Relaxed structures: I4/mmm ZrAl3(001) on P63/mmc Ti(10-11)

3 cells of ZrAl3(001) on 3 of Ti(10-11), with [1-10] along [2-1-1-3]; the film is strained by +1.3% and −4.2% in the plane and +1.0% along its normal. The learned potential PET-MAD placed the film on the substrate, for up to three pairs of terminations. DFT then relaxed up to 6 Å on each side of the interface, with the rest of the substrate held and the rest of the film rigid, and the same atoms of each slab alone.

The interface (36 Al, 36 Ti and 12 Zr atoms), relaxed in r2SCAN+rVV10:
84
Lattice="1.465 5.2863 0 -8.79 0 0 0 0 43.2" pbc="T T F"
Ti -5.869 5.172 7.525
Ti -2.938 5.172 7.525
Ti -0.008 5.172 7.525
Ti -7.336 2.736 7.911
Ti -4.406 2.736 7.911
Ti -1.476 2.736 7.911
Ti -5.859 1.008 9.553
Ti -2.929 1.008 9.553
Ti 0.001 1.008 9.553
Ti -5.864 3.883 9.984
Ti -2.934 3.883 9.984
Ti -0.004 3.883 9.984
Ti -7.326 2.244 11.818
Ti -4.396 2.244 11.818
Ti -1.466 2.244 11.818
Ti -7.325 5.09 12.187
Ti -4.395 5.09 12.187
Ti -1.465 5.09 12.187
Ti -5.86 3.461 14.042
Ti -2.93 3.461 14.042
Ti 0 3.461 14.042
Ti -7.258 1.008 14.378
Ti -4.327 0.971 14.388
Ti -1.413 1.025 14.398
Ti -1.582 4.465 16.322
Ti -7.259 4.848 16.304
Ti -4.349 4.775 16.361
Ti 0.275 2.396 16.522
Ti -2.778 1.892 16.62
Ti -5.577 2.292 16.598
Ti -7.094 1.269 18.614
Ti -3.65 3.253 18.647
Ti -0.143 4.993 18.593
Ti -4.318 0.604 18.716
Ti -6.323 3.917 18.806
Ti -0.979 2.357 18.871
Al 0.026 0.493 20.736
Al -5.343 2.26 20.742
Al -1.902 4.102 20.742
Al -4.599 4.917 20.741
Al -2.662 1.437 20.755
Al 0.769 3.136 20.759
Al -7.044 1.386 22.849
Al -3.627 3.161 22.85
Al -0.206 4.923 22.866
Zr -4.354 0.517 22.962
Zr -0.939 2.281 22.952
Zr -6.316 4.03 22.958
Al 0.039 0.51 25.022
Al -2.643 1.392 25.025
Al -5.332 2.273 25.023
Al 0.77 3.152 25.024
Al -1.913 4.035 25.024
Al -4.602 4.916 25.023
Zr -4.355 0.51 27.073
Zr -0.937 2.272 27.073
Zr -6.309 4.034 27.073
Al -7.042 1.39 27.167
Al -3.624 3.152 27.167
Al -0.205 4.915 27.167
Al 0.04 0.512 29.335
Al -2.647 1.39 29.346
Al -5.332 2.275 29.335
Al 0.771 3.152 29.346
Al -1.914 4.037 29.335
Al -4.6 4.914 29.346
Al -4.354 0.511 31.46
Al -0.936 2.273 31.46
Al -6.308 4.035 31.46
Zr -7.039 1.392 31.612
Zr -3.62 3.154 31.612
Zr -0.202 4.916 31.612
Al 0.039 0.514 33.642
Al -2.646 1.396 33.65
Al -5.332 2.276 33.642
Al 0.772 3.158 33.65
Al -1.914 4.039 33.642
Al -4.599 4.92 33.65
Zr -7.042 1.394 35.62
Zr -3.624 3.156 35.62
Zr -0.206 4.918 35.62
Al -4.359 0.516 35.767
Al -0.94 2.278 35.767
Al -6.312 4.04 35.767

The strained slab of I4/mmm ZrAl3(001) alone (36 Al and 12 Zr atoms), relaxed in r2SCAN+rVV10:
48
Lattice="1.465 5.2863 0 -8.79 0 0 0 0 28.8" pbc="T T F"
Al 0.094 0.468 6.936
Al -2.592 1.349 6.929
Al -5.278 2.23 6.936
Al 0.826 3.111 6.929
Al -1.86 3.992 6.936
Al -4.545 4.873 6.929
Al -6.987 1.349 9.047
Al -3.569 3.112 9.047
Al -0.15 4.874 9.047
Zr -4.301 0.468 9.096
Zr -0.883 2.231 9.096
Zr -6.254 3.993 9.096
Al 0.094 0.468 11.177
Al -2.592 1.35 11.168
Al -5.278 2.231 11.177
Al 0.827 3.112 11.168
Al -1.859 3.993 11.177
Al -4.545 4.874 11.168
Zr -4.3 0.469 13.223
Zr -0.882 2.231 13.223
Zr -6.253 3.993 13.223
Al -6.987 1.349 13.316
Al -3.568 3.111 13.316
Al -0.15 4.874 13.316
Al 0.095 0.472 15.484
Al -2.592 1.349 15.495
Al -5.277 2.234 15.484
Al 0.827 3.111 15.495
Al -1.858 3.996 15.484
Al -4.545 4.873 15.495
Al -4.299 0.47 17.609
Al -0.881 2.232 17.609
Al -6.252 3.994 17.609
Zr -6.983 1.351 17.762
Zr -3.565 3.113 17.762
Zr -0.147 4.875 17.762
Al 0.095 0.473 19.791
Al -2.591 1.355 19.799
Al -5.277 2.236 19.791
Al 0.827 3.117 19.799
Al -1.859 3.998 19.791
Al -4.544 4.879 19.799
Zr -6.987 1.353 21.769
Zr -3.569 3.115 21.769
Zr -0.15 4.877 21.769
Al -4.303 0.475 21.916
Al -0.885 2.237 21.916
Al -6.257 3.999 21.916

The interface (36 Al, 36 Ti and 12 Zr atoms), relaxed in r2SCAN+rVV10:
84
Lattice="1.465 5.2863 0 -8.79 0 0 0 0 43.2" pbc="T T F"
Ti -5.869 5.172 7.369
Ti -2.938 5.172 7.369
Ti -0.008 5.172 7.369
Ti -7.336 2.736 7.755
Ti -4.406 2.736 7.755
Ti -1.476 2.736 7.755
Ti -5.859 1.008 9.396
Ti -2.929 1.008 9.396
Ti 0.001 1.008 9.396
Ti -5.864 3.883 9.828
Ti -2.934 3.883 9.828
Ti -0.004 3.883 9.828
Ti -7.326 2.244 11.662
Ti -4.396 2.244 11.662
Ti -1.466 2.244 11.662
Ti -7.325 5.09 12.031
Ti -4.395 5.09 12.031
Ti -1.465 5.09 12.031
Ti -5.86 3.461 13.886
Ti -2.93 3.461 13.886
Ti 0 3.461 13.886
Ti -7.289 1.02 14.239
Ti -4.378 1.008 14.244
Ti -1.435 1.028 14.248
Ti -7.288 4.735 16.107
Ti -1.467 4.706 16.105
Ti -4.451 4.64 16.196
Ti -2.84 2.25 16.441
Ti 0.089 2.287 16.44
Ti -5.763 2.167 16.456
Ti -1.429 0.629 18.313
Ti -4.451 0.425 18.395
Ti -7.309 0.904 18.48
Ti -1.22 3.458 18.554
Ti -6.889 3.644 18.592
Ti -4.123 3.128 18.664
Al -5.729 1.981 20.633
Al -0.336 0.148 20.807
Zr -2.997 1.176 20.899
Zr 0.34 2.805 20.929
Al -2.338 3.833 20.96
Zr -5.002 4.632 20.982
Al -4.74 0.256 22.976
Al -7.43 1.101 22.97
Al -1.337 1.999 23.003
Al -4.036 2.873 22.982
Al -6.712 3.729 22.972
Al -0.587 4.649 22.979
Zr -3.043 1.116 25.042
Zr 0.379 2.874 25.037
Zr -4.997 4.637 25.032
Al -0.356 0.232 25.18
Al -5.728 1.993 25.176
Al -2.309 3.758 25.17
Al -4.752 0.231 27.304
Al -7.436 1.116 27.293
Al -1.333 1.994 27.304
Al -4.018 2.878 27.293
Al -6.705 3.756 27.304
Al -0.6 4.64 27.293
Al -3.042 1.116 29.472
Al 0.376 2.878 29.472
Al -4.996 4.641 29.472
Zr -0.356 0.235 29.566
Zr -5.727 1.997 29.566
Zr -2.309 3.76 29.566
Al -4.759 0.232 31.61
Al -7.44 1.116 31.615
Al -1.34 1.994 31.61
Al -4.022 2.878 31.615
Al -6.712 3.756 31.61
Al -0.603 4.64 31.615
Zr -0.359 0.234 33.672
Zr -5.731 1.997 33.672
Zr -2.313 3.759 33.672
Al -3.048 1.115 33.756
Al 0.371 2.877 33.756
Al -5.001 4.639 33.756
Al -4.758 0.236 35.892
Al -7.44 1.116 35.901
Al -1.339 1.998 35.892
Al -4.022 2.878 35.901
Al -6.711 3.76 35.892
Al -0.604 4.64 35.901

The strained slab of I4/mmm ZrAl3(001) alone (36 Al and 12 Zr atoms), relaxed in r2SCAN+rVV10:
48
Lattice="1.465 5.2863 0 -8.79 0 0 0 0 28.8" pbc="T T F"
Al -0.338 0.243 6.784
Al -5.709 2.006 6.784
Al -2.291 3.768 6.784
Zr -3.024 1.125 7.005
Zr 0.395 2.887 7.005
Zr -4.977 4.649 7.005
Al -4.733 0.244 8.988
Al -7.419 1.125 8.973
Al -1.314 2.006 8.988
Al -4 2.887 8.973
Al -6.686 3.768 8.988
Al -0.582 4.649 8.973
Zr -3.024 1.125 11.039
Zr 0.395 2.887 11.039
Zr -4.977 4.649 11.039
Al -0.338 0.244 11.163
Al -5.709 2.006 11.163
Al -2.291 3.768 11.163
Al -4.734 0.241 13.318
Al -7.418 1.126 13.306
Al -1.315 2.003 13.318
Al -4 2.888 13.306
Al -6.687 3.766 13.318
Al -0.582 4.65 13.306
Al -3.024 1.126 15.486
Al 0.394 2.888 15.486
Al -4.978 4.651 15.486
Zr -0.337 0.245 15.579
Zr -5.709 2.007 15.579
Zr -2.291 3.77 15.579
Al -4.741 0.242 17.624
Al -7.422 1.126 17.629
Al -1.322 2.004 17.624
Al -4.003 2.888 17.629
Al -6.694 3.767 17.624
Al -0.585 4.65 17.629
Zr -0.341 0.244 19.686
Zr -5.713 2.007 19.686
Zr -2.295 3.769 19.686
Al -3.03 1.125 19.77
Al 0.389 2.887 19.77
Al -4.983 4.649 19.77
Al -4.739 0.246 21.906
Al -7.422 1.126 21.915
Al -1.321 2.008 21.906
Al -4.004 2.888 21.915
Al -6.693 3.77 21.906
Al -0.586 4.65 21.915
